Relaxed point defects in P5Ac6Te2Rb (P63/mmc)

Each is one defect in a periodic cell, named by the atoms that it adds and removes. Nearby atoms may have rearranged, and its site needn't be the most stable one. Unless it was free, the lattice is the bulk crystal's, which may come from another functional.

One Ac vacancy (Ac47P40Rb8Te16, charge -1), relaxed in r2SCAN:
111
Lattice="9.079 0 0 4.5395 7.8626 0 0 0 54.0662" pbc="T T T"
Ac 4.446 2.555 1.731
Ac 9.003 2.569 1.758
Ac 6.738 6.497 1.768
Ac 11.255 6.491 1.776
P 4.428 5.206 3.443
P 6.728 1.223 3.451
P 2.2 1.265 3.532
P 9.028 5.205 3.466
Ac 6.66 3.839 5.219
Ac 13.551 7.814 5.334
Ac 2.201 3.808 5.422
Ac 8.949 7.846 5.408
P 8.858 2.608 6.945
P 6.699 6.358 6.955
P 4.589 2.645 7.081
P 11.247 6.486 7.162
Ac 8.829 5.084 8.645
Ac 6.834 1.265 8.878
Ac 4.532 5.288 8.87
Te 0.247 0.158 10.843
Te 6.609 3.81 10.981
Te 10.991 4.719 11.167
Te 9.548 7.154 11.163
Rb 9.032 2.672 13.439
Rb 6.806 6.491 13.436
Rb 4.379 2.538 13.457
Rb 11.724 6.793 13.82
Te 4.6 0.047 16.142
Te 6.816 3.939 16.115
Te 2.341 3.977 16.146
Te 0.146 0.097 16.241
Ac 6.854 1.34 18.136
Ac 4.59 5.277 18.138
Ac 9.106 5.262 18.099
Ac 2.364 1.371 18.181
P 9.13 2.662 19.944
P 6.869 6.584 19.947
P 11.388 6.578 19.93
P 4.611 2.668 19.965
Ac 0.045 0.033 21.724
Ac 4.593 0.031 21.738
Ac 2.316 3.97 21.737
Ac 6.865 3.97 21.738
P 2.315 1.341 23.519
P 6.858 1.338 23.526
P 4.583 5.278 23.525
P 9.133 5.278 23.531
Ac 4.582 2.652 25.307
Ac 9.121 2.652 25.309
Ac 6.852 6.581 25.309
Ac 11.394 6.583 25.316
P 0.043 0.03 27.096
P 4.575 0.029 27.095
P 2.308 3.955 27.096
P 6.847 3.957 27.095
Ac 2.308 1.337 28.887
Ac 6.846 1.335 28.882
Ac 4.576 5.269 28.882
Ac 9.116 5.269 28.882
P 4.575 2.648 30.66
P 9.111 2.647 30.659
P 6.843 6.576 30.66
P 11.382 6.577 30.659
Ac 0.036 0.026 32.449
Ac 4.575 0.025 32.448
Ac 2.305 3.956 32.448
Ac 6.845 3.957 32.45
P 2.302 1.334 34.225
P 6.84 1.333 34.224
P 4.57 5.264 34.224
P 9.111 5.265 34.225
Ac 4.576 2.648 36.03
Ac 9.115 2.647 36.03
Ac 6.845 6.58 36.03
Ac 11.386 6.58 36.03
Te 0.02 0.015 38.004
Te 4.561 0.014 38.003
Te 2.291 3.945 38.003
Te 6.83 3.945 38.004
Rb 2.27 1.311 40.585
Rb 6.809 1.312 40.585
Rb 4.54 5.245 40.586
Rb 9.078 5.244 40.586
Te 6.796 3.924 43.042
Te 11.337 3.923 43.041
Te 9.065 7.856 43.041
Te 13.606 7.855 43.041
Ac 4.525 2.611 45.06
Ac 9.062 2.611 45.06
Ac 6.794 6.544 45.062
Ac 11.331 6.545 45.059
P 2.249 1.302 46.805
P 6.789 1.298 46.805
P 4.515 5.232 46.799
P 9.06 5.231 46.799
Ac 9.034 7.831 48.647
Ac 13.578 7.831 48.646
Ac 6.766 3.906 48.65
Ac 11.306 3.904 48.653
P 4.502 2.595 50.374
P 9.033 2.597 50.377
P 6.769 6.525 50.386
P 11.307 6.531 50.39
Ac 2.205 1.269 52.238
Ac 6.75 1.267 52.241
Ac 4.476 5.198 52.232
Ac 9.018 5.195 52.229
P 9.013 7.829 53.949
P 6.751 3.897 53.984
P 11.292 3.886 53.957
P 13.569 7.827 53.951

One interstitial P atom (Ac48P41Rb8Te16, charge +1), loosely relaxed in r2SCAN:
113
Lattice="9.079 0 0 4.5395 7.8626 0 0 0 54.0662" pbc="T T T"
Ac 4.544 2.635 1.661
Ac 9.083 2.634 1.674
Ac 6.815 6.562 1.668
Ac 11.356 6.566 1.669
P 2.26 1.292 3.524
P 6.805 1.297 3.514
P 9.08 5.239 3.51
P 4.531 5.258 3.504
Ac 4.543 0.026 5.225
Ac 9.076 0.021 5.233
Ac 2.296 3.942 5.224
Ac 6.79 3.945 5.227
P 4.541 2.58 6.999
P 9.054 2.672 7.074
P 6.756 6.535 7.121
P 11.391 6.531 7.127
Ac 9.065 5.328 8.663
Ac 2.224 1.368 8.795
Ac 6.844 1.354 8.829
Ac 4.541 5.172 8.884
P 4.469 2.926 10.91
Te 4.557 7.758 10.861
Te 7.261 3.837 10.972
Te 10.913 3.809 10.976
Te 4.503 0.375 11.083
Rb 6.789 6.49 13.625
Rb 11.366 6.511 13.625
Rb 9.076 2.455 13.771
Rb 4.559 2.635 14.048
Te 6.859 3.934 16.207
Te 11.295 3.937 16.196
Te 4.537 7.781 16.162
Te 9.069 7.782 16.169
Ac 2.253 1.276 18.176
Ac 6.802 1.272 18.176
Ac 4.532 5.201 18.198
Ac 9.073 5.221 18.235
P 4.528 2.58 19.924
P 9.067 2.581 19.934
P 6.789 6.533 19.94
P 11.349 6.531 19.942
Ac 2.269 3.917 21.758
Ac 6.805 3.917 21.758
Ac 4.539 7.849 21.764
Ac 9.078 7.85 21.758
P 2.267 1.298 23.508
P 6.8 1.299 23.507
P 4.533 5.221 23.507
P 9.072 5.223 23.502
Ac 4.541 2.616 25.322
Ac 9.08 2.616 25.319
Ac 6.81 6.549 25.317
Ac 11.35 6.549 25.318
P 2.268 3.927 27.078
P 6.808 3.928 27.079
P 4.538 7.856 27.077
P 9.077 7.855 27.077
Ac 2.273 1.312 28.878
Ac 6.812 1.312 28.878
Ac 4.542 5.243 28.879
Ac 9.083 5.243 28.879
P 4.542 2.62 30.647
P 9.081 2.62 30.646
P 6.811 6.552 30.648
P 11.35 6.553 30.649
Ac 0.006 0.004 32.441
Ac 4.545 0.004 32.442
Ac 2.275 3.935 32.441
Ac 6.815 3.936 32.442
P 2.276 1.316 34.23
P 6.816 1.316 34.23
P 4.546 5.247 34.23
P 9.086 5.247 34.229
Ac 4.553 2.632 36.024
Ac 9.091 2.632 36.024
Ac 6.822 6.563 36.024
Ac 11.361 6.564 36.024
Te 0.002 0.003 38.018
Te 4.542 0.003 38.019
Te 2.272 3.934 38.018
Te 6.812 3.934 38.018
Rb 2.27 1.31 40.492
Rb 6.809 1.311 40.492
Rb 4.54 5.241 40.493
Rb 9.078 5.241 40.493
Te 0.005 0.003 43.077
Te 4.543 0.002 43.074
Te 2.274 3.933 43.074
Te 6.812 3.934 43.072
Ac 4.558 2.638 45.03
Ac 9.095 2.639 45.03
Ac 6.828 6.565 45.029
Ac 11.365 6.566 45.028
P 2.273 1.312 46.853
P 6.815 1.309 46.853
P 4.542 5.249 46.853
P 9.085 5.248 46.854
Ac 0.012 0.015 48.607
Ac 4.549 0.014 48.606
Ac 2.281 3.941 48.603
Ac 6.819 3.942 48.601
P 4.542 2.625 50.432
P 9.077 2.627 50.434
P 6.81 6.546 50.435
P 11.349 6.549 50.436
Ac 2.277 1.32 52.17
Ac 6.816 1.319 52.171
Ac 4.546 5.255 52.175
Ac 9.087 5.256 52.173
P 4.535 0.004 54.008
P 9.079 0.004 54.003
P 2.266 3.924 54.011
P 6.807 3.923 54.015

One interstitial P atom (Ac48P41Rb8Te16, charge -1), loosely relaxed in r2SCAN:
113
Lattice="9.079 0 0 4.5395 7.8626 0 0 0 54.0662" pbc="T T T"
P 4.756 0.037 -0.003
P 1.954 0.079 0.045
P 6.813 3.883 0.081
P 13.29 7.838 0.063
Ac 4.443 2.466 1.765
Ac 9.187 2.454 1.752
Ac 11.273 6.447 1.882
Ac 6.786 6.172 2.165
P 6.769 1.215 3.675
P 9.132 5.042 3.735
P 4.425 5.054 3.714
P 2.241 1.145 3.759
Ac 4.486 7.734 5.443
Ac 2.243 3.751 5.477
Ac 6.78 3.754 5.452
Ac 9.088 7.733 5.452
P 4.518 2.453 7.307
P 9.015 2.457 7.308
P 6.761 6.403 7.27
P 11.305 6.399 7.31
Ac 2.228 1.158 9.037
Ac 4.505 5.096 9.036
Ac 9.028 5.096 9.034
Ac 6.768 1.156 9.069
Te 2.228 3.795 11.052
Te 6.773 3.799 11.079
Te 4.517 7.722 11.073
Te 9.029 7.724 11.072
Rb 4.504 2.523 13.522
Rb 9.056 2.521 13.523
Rb 6.783 6.451 13.533
Rb 11.321 6.452 13.518
Te 2.255 3.886 16.115
Te 6.795 3.882 16.115
Te 4.525 7.814 16.116
Te 9.066 7.817 16.116
Ac 2.247 1.265 18.076
Ac 6.787 1.265 18.077
Ac 4.517 5.194 18.076
Ac 9.055 5.195 18.076
P 4.526 2.588 19.874
P 9.067 2.588 19.874
P 6.796 6.521 19.872
P 11.336 6.52 19.873
Ac 2.259 3.911 21.656
Ac 6.799 3.911 21.656
Ac 4.529 7.839 21.657
Ac 9.068 7.839 21.657
P 2.265 1.299 23.451
P 6.804 1.299 23.451
P 4.535 5.227 23.454
P 9.074 5.228 23.454
Ac 4.537 2.616 25.247
Ac 9.076 2.616 25.247
Ac 6.806 6.552 25.245
Ac 11.346 6.551 25.244
P 4.541 0.004 27.039
P 9.08 0.004 27.039
P 6.81 3.94 27.036
P 11.35 3.941 27.036
Ac 2.275 1.329 28.825
Ac 6.814 1.329 28.826
Ac 4.544 5.256 28.83
Ac 9.084 5.256 28.829
P 4.548 2.646 30.623
P 9.088 2.647 30.623
P 6.818 6.581 30.62
P 11.357 6.581 30.621
Ac 4.554 0.036 32.416
Ac 9.094 0.036 32.415
Ac 6.825 3.97 32.414
Ac 11.364 3.97 32.414
P 2.289 1.36 34.203
P 6.829 1.36 34.202
P 4.559 5.29 34.203
P 9.098 5.289 34.204
Ac 4.57 2.685 36.001
Ac 9.109 2.684 36.001
Ac 6.838 6.616 36.001
Ac 11.378 6.617 36
Te 4.56 0.065 37.963
Te 9.099 0.067 37.964
Te 6.833 3.998 37.963
Te 11.368 4 37.96
Rb 2.303 1.43 40.551
Rb 6.842 1.431 40.567
Rb 4.581 5.358 40.565
Rb 9.105 5.364 40.562
Te 4.57 0.161 43.011
Te 9.134 0.158 43.01
Te 6.852 4.094 43.029
Te 11.392 4.094 43.011
Ac 4.581 2.791 45.049
Ac 9.133 2.791 45.044
Ac 6.856 6.732 45.048
Ac 11.395 6.74 45.016
P 2.318 1.492 46.815
P 6.859 1.496 46.773
P 4.567 5.437 46.778
P 9.156 5.426 46.775
Ac 4.6 0.155 48.624
Ac 9.073 0.161 48.646
Ac 6.845 4.145 48.607
Ac 11.375 4.14 48.63
P 6.847 6.751 50.329
P 4.684 2.84 50.362
P 9.044 2.844 50.365
P 11.378 6.679 50.412
Ac 2.333 1.725 51.908
Ac 6.773 1.435 52.228
Ac 4.658 5.43 52.335
Ac 9.012 5.425 52.34
P 11.356 4.023 53.999

One interstitial Rb atom (Ac48P40Rb9Te16, charge +1), relaxed in r2SCAN:
113
Lattice="9.079 0 0 4.5395 7.8626 0 0 0 54.0662" pbc="T T T"
P 2.259 3.894 0.018
P 6.793 3.897 0.015
P 4.529 7.825 0.019
P 9.066 7.829 0.021
Ac 4.536 2.594 1.773
Ac 9.07 2.592 1.764
Ac 6.804 6.523 1.769
Ac 11.345 6.525 1.767
P 2.249 1.272 3.605
P 6.8 1.272 3.61
P 4.522 5.203 3.613
P 9.064 5.199 3.603
Ac 2.257 3.9 5.345
Ac 9.069 7.83 5.338
Ac 6.807 3.906 5.35
Ac 4.537 7.833 5.355
P 4.51 2.579 7.18
P 9.04 2.567 7.212
P 6.814 6.523 7.199
P 11.32 6.502 7.185
Ac 6.74 1.244 8.921
Ac 2.264 1.298 8.928
Ac 4.54 5.215 8.888
Ac 9.085 5.199 8.93
Te 9.038 0.003 10.873
Te 6.813 3.85 10.882
Te 2.359 3.964 11
Te 8.954 7.764 11.066
Rb 1.694 1.549 13.518
Rb 4.914 2.509 13.515
Rb 9.028 4.633 13.516
Rb 6.005 6.068 13.515
Rb 11.462 6.931 13.516
Te 2.357 3.967 16.03
Te 8.951 7.769 15.96
Te 9.036 0.007 16.158
Te 6.811 3.855 16.151
Ac 6.735 1.245 18.113
Ac 2.266 1.301 18.106
Ac 4.537 5.221 18.145
Ac 9.084 5.21 18.103
P 9.039 2.573 19.813
P 6.81 6.527 19.836
P 4.509 2.587 19.851
P 11.32 6.505 19.851
Ac 2.254 3.902 21.685
Ac 6.807 3.907 21.678
Ac 4.535 7.843 21.676
Ac 9.068 7.839 21.688
P 2.249 1.276 23.425
P 6.797 1.278 23.422
P 4.523 5.208 23.414
P 9.062 5.207 23.425
Ac 4.535 2.599 25.26
Ac 9.071 2.598 25.265
Ac 6.803 6.53 25.262
Ac 11.345 6.531 25.262
P 2.259 3.902 27.012
P 6.794 3.904 27.014
P 4.528 7.83 27.014
P 9.066 7.832 27.013
Ac 2.262 1.292 28.84
Ac 6.805 1.29 28.839
Ac 4.531 5.219 28.845
Ac 9.075 5.217 28.841
P 4.528 2.589 30.607
P 9.065 2.591 30.609
P 6.799 6.525 30.604
P 11.334 6.527 30.607
Ac 2.265 3.91 32.426
Ac 6.802 3.912 32.428
Ac 4.535 7.837 32.428
Ac 9.071 7.839 32.431
P 2.259 1.285 34.204
P 6.801 1.284 34.204
P 4.529 5.213 34.207
P 9.07 5.212 34.206
Ac 4.537 2.6 36.019
Ac 9.078 2.6 36.02
Ac 6.807 6.535 36.018
Ac 11.347 6.534 36.019
Te 2.255 3.902 37.998
Te 6.795 3.902 37.995
Te 4.524 7.833 37.999
Te 9.064 7.833 37.999
Rb 2.252 1.275 40.551
Rb 6.792 1.273 40.551
Rb 4.52 5.207 40.551
Rb 9.062 5.207 40.552
Te 2.256 3.899 43.098
Te 6.795 3.899 43.1
Te 4.525 7.83 43.098
Te 9.065 7.829 43.097
Ac 4.536 2.596 45.078
Ac 9.077 2.598 45.076
Ac 6.808 6.53 45.076
Ac 11.345 6.529 45.076
P 2.258 1.278 46.892
P 6.801 1.279 46.892
P 4.529 5.211 46.892
P 9.07 5.21 46.895
Ac 2.265 3.9 48.672
Ac 6.8 3.903 48.671
Ac 4.533 7.836 48.673
Ac 9.07 7.839 48.67
P 4.529 2.587 50.496
P 9.065 2.589 50.493
P 6.798 6.517 50.491
P 11.333 6.518 50.487
Ac 2.263 1.282 52.256
Ac 6.805 1.279 52.257
Ac 4.529 5.218 52.254
Ac 9.074 5.217 52.26

One interstitial Ac atom (Ac49P40Rb8Te16, charge +3), loosely relaxed in r2SCAN:
113
Lattice="9.079 0 0 4.5395 7.8626 0 0 0 54.0662" pbc="T T T"
P 6.787 3.918 0.12
P 11.324 3.92 0.119
P 9.057 7.845 0.12
P 13.593 7.847 0.119
Ac 4.531 2.626 1.792
Ac 9.07 2.625 1.795
Ac 6.8 6.557 1.797
Ac 11.34 6.556 1.799
P 2.233 1.294 3.722
P 6.77 1.292 3.727
P 4.503 5.218 3.728
P 9.038 5.22 3.73
Ac 4.516 0 5.375
Ac 9.061 0 5.371
Ac 6.79 3.931 5.386
Ac 11.328 3.93 5.377
P 4.477 2.592 7.33
P 9.025 2.586 7.338
P 6.759 6.52 7.341
P 11.302 6.534 7.332
Ac 2.233 1.296 8.93
Ac 6.764 1.287 8.955
Ac 4.487 5.234 8.956
Ac 9.056 5.229 8.963
Te 6.759 3.911 10.855
Te 9.106 0.049 11.243
Te 4.378 0.007 11.253
Te 2.238 3.791 11.251
Ac 2.205 1.28 13.515
Rb 6.686 1.787 13.514
Rb 8.622 4.888 13.514
Rb 4.951 5.017 13.513
Rb 11.296 6.527 13.515
Te 0.028 0.048 15.789
Te 4.377 0.006 15.781
Te 2.238 3.789 15.785
Te 6.759 3.91 16.178
Ac 2.231 1.292 18.103
Ac 6.765 1.281 18.075
Ac 4.486 5.236 18.077
Ac 9.057 5.231 18.068
P 4.479 2.591 19.698
P 9.023 2.588 19.693
P 6.76 6.516 19.692
P 11.3 6.532 19.703
Ac 6.788 3.93 21.65
Ac 4.513 0.001 21.659
Ac 11.33 3.925 21.653
Ac 13.603 7.861 21.657
P 2.23 1.293 23.312
P 6.773 1.288 23.302
P 4.499 5.218 23.305
P 9.042 5.218 23.3
Ac 4.534 2.622 25.235
Ac 9.067 2.625 25.237
Ac 6.803 6.554 25.231
Ac 11.338 6.557 25.235
P 6.785 3.918 26.913
P 11.326 3.917 26.909
P 9.054 7.845 26.914
P 13.596 7.844 26.91
Ac 2.269 1.317 28.81
Ac 6.81 1.315 28.809
Ac 4.539 5.243 28.814
Ac 9.08 5.242 28.813
P 4.526 2.604 30.521
P 9.066 2.604 30.522
P 6.796 6.541 30.518
P 11.336 6.54 30.519
Ac 0.006 0.001 32.399
Ac 4.547 0 32.398
Ac 2.275 3.937 32.395
Ac 6.816 3.937 32.394
P 2.265 1.302 34.135
P 6.803 1.303 34.137
P 4.535 5.228 34.138
P 9.073 5.23 34.14
Ac 4.55 2.623 35.991
Ac 9.093 2.62 35.99
Ac 6.819 6.559 35.989
Ac 11.362 6.557 35.989
Te 2.264 3.918 37.957
Te 6.805 3.918 37.955
Te 4.533 7.848 37.958
Te 9.074 7.849 37.956
Rb 2.266 1.298 40.552
Rb 6.806 1.297 40.552
Rb 4.536 5.23 40.552
Rb 9.076 5.23 40.552
Te 2.265 3.92 43.135
Te 6.804 3.92 43.137
Te 4.533 7.848 43.134
Te 9.073 7.849 43.135
Ac 4.549 2.623 45.104
Ac 9.092 2.621 45.105
Ac 6.819 6.56 45.106
Ac 11.361 6.557 45.107
P 2.265 1.302 46.964
P 6.802 1.304 46.961
P 4.535 5.229 46.959
P 9.071 5.23 46.958
Ac 0.004 0.002 48.701
Ac 4.547 0 48.703
Ac 2.274 3.939 48.703
Ac 6.816 3.937 48.707
P 4.524 2.606 50.576
P 9.067 2.605 50.578
P 6.794 6.543 50.578
P 11.336 6.54 50.581
Ac 2.27 1.316 52.289
Ac 6.808 1.318 52.285
Ac 4.541 5.244 52.285
Ac 9.077 5.245 52.282

P in place of one Te atom (Ac48P41Rb8Te15, charge -1), loosely relaxed in r2SCAN:
112
Lattice="9.079 0 0 4.5395 7.8626 0 0 0 54.0662" pbc="T T T"
P 6.805 3.932 0.003
Ac 4.531 2.609 1.848
Ac 9.068 2.618 1.844
Ac 6.808 6.537 1.849
Ac 11.337 6.542 1.856
P 2.259 1.305 3.593
P 6.823 1.303 3.585
P 9.083 5.245 3.566
P 4.539 5.257 3.577
Ac 4.524 0.011 5.444
Ac 13.608 7.849 5.442
Ac 2.276 3.902 5.452
Ac 6.784 3.91 5.464
P 4.544 2.628 7.161
P 9.075 2.644 7.176
P 6.834 6.532 7.179
P 11.314 6.532 7.184
Ac 9.061 5.222 8.993
Ac 2.165 1.239 9.101
Ac 6.887 1.232 9.082
Ac 4.518 5.345 9.075
P 9.08 0.005 10.611
Te 6.797 3.926 11.004
Te 11.346 3.931 11.028
Te 9.079 7.85 11.032
Rb 9.067 2.453 13.321
Rb 6.659 6.621 13.327
Rb 11.483 6.624 13.349
Rb 4.541 2.618 13.486
Te 9.077 0.001 16.044
Te 6.818 3.936 16.026
Te 11.33 3.934 16.03
Te 9.074 7.843 16.03
Ac 2.258 1.298 18.007
Ac 6.786 1.298 18.004
Ac 4.522 5.222 18.003
Ac 9.06 5.227 18.009
P 4.533 2.615 19.846
P 9.072 2.613 19.846
P 6.8 6.548 19.847
P 11.344 6.548 19.846
Ac 6.801 3.924 21.622
Ac 11.34 3.925 21.621
Ac 9.071 7.855 21.621
Ac 13.61 7.855 21.621
P 2.268 1.309 23.443
P 6.806 1.309 23.442
P 4.536 5.239 23.444
P 9.076 5.239 23.441
Ac 4.536 2.616 25.222
Ac 9.075 2.617 25.222
Ac 6.806 6.549 25.221
Ac 11.344 6.55 25.221
P 6.808 3.932 27.027
P 11.348 3.932 27.027
P 4.539 7.861 27.027
P 9.078 7.862 27.028
Ac 2.269 1.311 28.812
Ac 6.809 1.311 28.812
Ac 4.539 5.241 28.814
Ac 9.079 5.241 28.813
P 4.541 2.622 30.614
P 9.081 2.623 30.614
P 6.812 6.556 30.613
P 11.35 6.555 30.613
Ac 0.004 0.004 32.413
Ac 4.544 0.004 32.414
Ac 2.275 3.936 32.413
Ac 6.814 3.936 32.412
P 2.276 1.316 34.204
P 6.815 1.317 34.204
P 4.546 5.247 34.204
P 9.085 5.247 34.205
Ac 4.552 2.632 36.014
Ac 9.092 2.632 36.014
Ac 6.822 6.564 36.014
Ac 11.362 6.563 36.014
Te 0.002 0.002 37.992
Te 4.542 0.002 37.991
Te 2.271 3.933 37.992
Te 6.812 3.933 37.991
Rb 2.27 1.311 40.586
Rb 6.81 1.311 40.586
Rb 4.54 5.245 40.585
Rb 9.08 5.244 40.585
Te 0.005 0.003 43.1
Te 4.542 0.003 43.101
Te 2.273 3.934 43.104
Te 6.815 3.935 43.104
Ac 4.548 2.626 45.119
Ac 9.089 2.625 45.119
Ac 6.818 6.564 45.119
Ac 11.358 6.563 45.121
P 2.28 1.322 46.881
P 6.821 1.324 46.876
P 4.552 5.252 46.872
P 9.088 5.251 46.87
Ac 6.809 3.93 48.726
Ac 11.348 3.935 48.721
Ac 9.082 7.858 48.718
Ac 13.614 7.858 48.721
P 4.543 2.625 50.464
P 9.088 2.63 50.466
P 6.819 6.56 50.467
P 11.351 6.558 50.479
Ac 2.264 1.302 52.328
Ac 6.807 1.307 52.323
Ac 4.538 5.236 52.317
Ac 9.069 5.233 52.326
P 0.003 0.003 54.053
P 4.544 0.012 54.055
P 2.281 3.932 54.059

P in place of one Ac atom (Ac47P41Rb8Te16, charge +2), relaxed in r2SCAN:
112
Lattice="9.079 0 0 4.5395 7.8626 0 0 0 54.0662" pbc="T T T"
P 8.87 0.345 0.249
P 7.002 3.574 0.256
P 8.007 1.997 1.41
Ac 4.375 2.602 1.803
Ac 11.258 6.407 1.805
Ac 6.911 6.598 1.986
P 6.977 1.403 3.237
P 4.561 5.251 3.531
P 2.434 1.234 3.691
P 9.101 5.417 3.69
Ac 0.091 0.028 5.354
Ac 2.284 3.927 5.359
Ac 6.887 3.982 5.355
Ac 4.558 0.003 5.483
P 9.114 2.637 7.123
P 4.628 2.687 7.141
P 6.864 6.581 7.148
P 11.452 6.585 7.143
Ac 2.312 1.334 8.986
Ac 6.864 1.329 8.978
Ac 4.585 5.259 8.98
Ac 9.13 5.253 8.985
Te 0.07 0.036 10.95
Te 4.596 0.029 10.933
Te 2.329 3.963 10.948
Te 6.879 3.965 10.948
Rb 4.585 2.641 13.532
Rb 9.122 2.643 13.541
Rb 6.854 6.576 13.534
Rb 11.39 6.582 13.532
Te 0.025 0.015 16.053
Te 4.564 0.016 16.053
Te 2.296 3.948 16.051
Te 6.834 3.948 16.054
Ac 2.28 1.316 18.049
Ac 6.82 1.315 18.049
Ac 9.09 5.246 18.05
Ac 4.55 5.246 18.05
P 4.554 2.629 19.848
P 9.094 2.629 19.847
P 6.824 6.562 19.847
P 11.363 6.562 19.847
Ac 0.01 0.004 21.646
Ac 4.549 0.004 21.646
Ac 2.279 3.938 21.644
Ac 6.819 3.938 21.644
P 2.279 1.318 23.439
P 6.819 1.318 23.44
P 4.549 5.247 23.441
P 9.088 5.247 23.442
Ac 4.545 2.622 25.234
Ac 9.085 2.622 25.234
Ac 6.815 6.557 25.231
Ac 11.355 6.557 25.231
P 0.003 0 27.026
P 4.543 0 27.026
P 2.273 3.935 27.024
P 6.813 3.935 27.023
Ac 2.272 1.313 28.817
Ac 6.811 1.313 28.817
Ac 4.542 5.241 28.819
Ac 9.081 5.241 28.819
P 4.538 2.618 30.612
P 9.078 2.617 30.612
P 6.808 6.551 30.61
P 11.348 6.551 30.609
Ac 2.27 3.932 32.405
Ac 6.809 3.931 32.405
Ac 4.539 7.861 32.407
Ac 9.079 7.861 32.406
P 2.267 1.309 34.207
P 6.806 1.308 34.207
P 4.536 5.238 34.208
P 9.076 5.238 34.208
Ac 4.542 2.623 36.005
Ac 9.081 2.622 36.005
Ac 6.811 6.554 36.004
Ac 11.351 6.554 36.004
Te 6.797 3.924 38.003
Te 11.337 3.922 38.003
Te 9.067 7.854 38.002
Te 13.607 7.853 38.002
Rb 2.258 1.302 40.523
Rb 6.794 1.301 40.519
Rb 4.524 5.232 40.521
Rb 9.067 5.234 40.523
Te 6.793 3.919 43.118
Te 11.335 3.923 43.134
Te 9.068 7.857 43.126
Te 13.599 7.857 43.119
Ac 4.542 2.628 45.087
Ac 9.071 2.625 45.076
Ac 6.805 6.555 45.075
Ac 11.349 6.559 45.086
P 2.254 1.286 46.927
P 4.52 5.233 46.931
P 9.051 5.244 46.928
P 6.785 1.294 46.955
Ac 9.077 0.006 48.68
Ac 6.806 3.932 48.679
Ac 11.316 3.915 48.657
Ac 9.05 7.855 48.678
P 4.492 2.641 50.525
P 9.035 2.598 50.522
P 11.339 6.497 50.525
P 6.792 6.539 50.604
Ac 6.724 1.262 52.232
Ac 4.453 5.2 52.176
Ac 2.236 1.358 52.328
Ac 9.104 5.188 52.332
P 2.41 4.004 53.969
P 9 7.816 54.051

P in place of one Ac atom (Ac47P41Rb8Te16, charge -2), loosely relaxed in r2SCAN:
112
Lattice="9.079 0 0 4.5395 7.8626 0 0 0 54.0662" pbc="T T T"
P 9.048 7.838 0.007
P 8.969 0.075 0.234
Ac 4.519 2.607 1.718
Ac 11.287 6.376 1.793
Ac 6.84 6.493 1.833
P 8.814 1.414 2.049
P 6.94 1.203 3.343
P 2.371 1.242 3.554
P 4.548 5.151 3.581
P 9.067 5.33 3.687
Ac 4.616 7.825 5.248
Ac 2.262 3.879 5.276
Ac 6.895 3.891 5.26
Ac 9.122 7.824 5.346
P 4.564 2.599 7.149
P 9.087 2.557 7.135
P 6.845 6.508 7.129
P 11.4 6.522 7.144
Ac 2.295 1.275 8.91
Ac 6.834 1.276 8.914
Ac 4.566 5.214 8.899
Ac 9.11 5.213 8.903
Te 2.299 3.908 10.923
Te 6.834 3.909 10.923
Te 4.562 7.841 10.929
Te 9.101 7.834 10.929
Rb 4.557 2.607 13.469
Rb 9.095 2.608 13.473
Rb 6.822 6.538 13.476
Rb 11.363 6.538 13.472
Te 2.272 3.924 16.043
Te 6.809 3.924 16.047
Te 4.539 7.856 16.047
Te 9.08 7.856 16.047
Ac 2.26 1.304 18.051
Ac 6.799 1.304 18.053
Ac 4.53 5.235 18.051
Ac 9.069 5.235 18.051
P 4.531 2.608 19.837
P 9.072 2.608 19.836
P 6.801 6.538 19.837
P 11.342 6.537 19.837
Ac 4.538 0.006 21.654
Ac 9.075 0.008 21.656
Ac 6.808 3.935 21.656
Ac 11.345 3.936 21.657
P 2.269 1.302 23.434
P 6.805 1.304 23.437
P 4.539 5.236 23.432
P 9.075 5.238 23.435
Ac 4.538 2.628 25.241
Ac 9.081 2.626 25.238
Ac 6.807 6.555 25.244
Ac 11.351 6.553 25.242
P 4.542 0.002 27.024
P 9.078 0.004 27.027
P 6.812 3.929 27.026
P 11.347 3.931 27.029
Ac 2.274 1.306 28.812
Ac 6.81 1.308 28.815
Ac 4.543 5.241 28.809
Ac 9.08 5.243 28.812
P 4.543 2.631 30.621
P 9.085 2.63 30.619
P 6.813 6.56 30.623
P 11.355 6.558 30.621
Ac 2.275 3.928 32.4
Ac 6.816 3.927 32.398
Ac 4.544 7.861 32.398
Ac 9.086 7.86 32.396
P 2.28 1.325 34.218
P 6.819 1.326 34.219
P 4.55 5.259 34.218
P 9.089 5.259 34.218
Ac 4.552 2.63 35.995
Ac 9.092 2.63 35.995
Ac 6.823 6.561 35.996
Ac 11.362 6.56 35.996
Te 4.544 0.009 38
Te 9.083 0.009 37.999
Te 6.812 3.941 37.998
Te 11.352 3.941 37.999
Rb 2.267 1.326 40.581
Rb 6.805 1.327 40.583
Rb 4.536 5.258 40.579
Rb 9.075 5.259 40.579
Te 4.531 0.022 43.118
Te 9.071 0.022 43.117
Te 6.803 3.966 43.115
Te 11.343 3.965 43.111
Ac 4.535 2.653 45.134
Ac 9.075 2.655 45.128
Ac 6.804 6.59 45.138
Ac 11.342 6.59 45.135
P 2.258 1.368 46.888
P 6.805 1.364 46.888
P 4.53 5.277 46.904
P 9.071 5.276 46.907
Ac 6.785 3.967 48.744
Ac 11.32 3.966 48.744
Ac 4.517 0.033 48.76
Ac 9.059 0.027 48.758
P 9.056 2.636 50.513
P 4.503 2.651 50.505
P 6.799 6.613 50.48
P 11.324 6.643 50.493
Ac 4.492 5.269 52.305
Ac 2.23 1.367 52.372
Ac 6.757 1.394 52.378
Ac 9.047 5.189 52.396
P 2.354 3.958 53.95
P 6.668 4.036 53.955
